Relaxed structures: Fm-3m Cu(111) on P-3m1 BaMg2Bi2(0001)

4 cells of Cu(111) on 1 of BaMg2Bi2(0001), with [01-1] along [11-20]; the film is strained by −3.7% and −3.7% in the plane and +2.2% along its normal. The learned potential PET-MAD placed the film on the substrate, for up to three pairs of terminations. DFT then relaxed up to 6 Å on each side of the interface, with the rest of the substrate held and the rest of the film rigid, and the same atoms of each slab alone.

The interface (3 Ba, 6 Bi, 24 Cu and 6 Mg atoms), relaxed in r2SCAN+rVV10:
39
Lattice="4.8605 0 0 -2.4302 4.2093 0 0 0 48" pbc="T T F"
Mg 2.427 1.406 6.646
Bi -0.001 2.807 7.199
Ba 0.003 0.004 9.499
Bi 2.43 1.403 11.702
Mg 0 2.806 12.634
Mg 2.43 1.403 14.648
Bi 0 2.806 15.58
Ba 0 0 17.765
Bi 2.43 1.403 19.95
Mg 0 2.806 20.882
Mg 2.43 1.403 22.897
Bi 0 2.806 23.828
Ba 4.856 0.002 25.967
Bi 2.437 1.399 28.232
Mg -0.002 2.807 28.797
Cu -0.001 0.003 30.984
Cu 2.427 0.012 30.997
Cu 1.222 2.103 31
Cu 3.635 2.104 30.999
Cu 1.224 0.7 33.093
Cu 3.652 0.7 33.092
Cu 0.006 2.805 33.078
Cu 2.438 2.803 33.093
Cu 0.035 1.388 35.188
Cu 2.466 1.385 35.204
Cu -1.178 3.489 35.187
Cu 1.249 3.489 35.188
Cu -1.159 2.076 37.291
Cu 1.271 2.076 37.291
Cu -2.374 4.18 37.291
Cu 0.056 4.18 37.291
Cu 1.275 0.665 39.369
Cu 3.706 0.665 39.369
Cu 0.06 2.769 39.369
Cu 2.49 2.769 39.369
Cu 0.061 1.367 41.452
Cu 2.491 1.367 41.452
Cu -1.155 3.472 41.452
Cu 1.276 3.472 41.452

The slab of P-3m1 BaMg2Bi2(0001) alone (3 Ba, 6 Bi and 6 Mg atoms), relaxed in r2SCAN+rVV10:
15
Lattice="4.8605 0 0 -2.4302 4.2093 0 0 0 35.84" pbc="T T F"
Mg 2.427 1.406 6.802
Bi -0.001 2.807 7.354
Ba 0.003 0.004 9.655
Bi 2.43 1.403 11.857
Mg 0 2.806 12.789
Mg 2.43 1.403 14.804
Bi 0 2.806 15.736
Ba 0 0 17.921
Bi 2.43 1.403 20.105
Mg 0 2.806 21.037
Mg 2.43 1.403 23.052
Bi 0 2.806 23.984
Ba 4.859 0 26.171
Bi 2.425 1.404 28.481
Mg -0.005 2.807 29.058

The strained slab of Fm-3m Cu(111) alone (24 Cu atoms), relaxed in r2SCAN+rVV10:
24
Lattice="4.8605 0 0 -2.4302 4.2093 0 0 0 24" pbc="T T F"
Cu 2.409 0.019 6.749
Cu 4.839 0.019 6.749
Cu 1.194 2.123 6.749
Cu 3.624 2.123 6.749
Cu 1.189 0.723 8.841
Cu 3.62 0.723 8.841
Cu -0.026 2.828 8.841
Cu 2.405 2.828 8.841
Cu 0.001 1.411 10.942
Cu 2.431 1.411 10.943
Cu -1.214 3.515 10.942
Cu 1.216 3.515 10.942
Cu 0.017 0 13.037
Cu 2.447 0 13.037
Cu -1.198 2.104 13.037
Cu 1.232 2.104 13.037
Cu 1.236 0.693 15.114
Cu 3.666 0.693 15.114
Cu 0.021 2.798 15.114
Cu 2.451 2.798 15.114
Cu 0.021 1.395 17.198
Cu 2.451 1.395 17.198
Cu -1.194 3.5 17.198
Cu 1.236 3.5 17.198
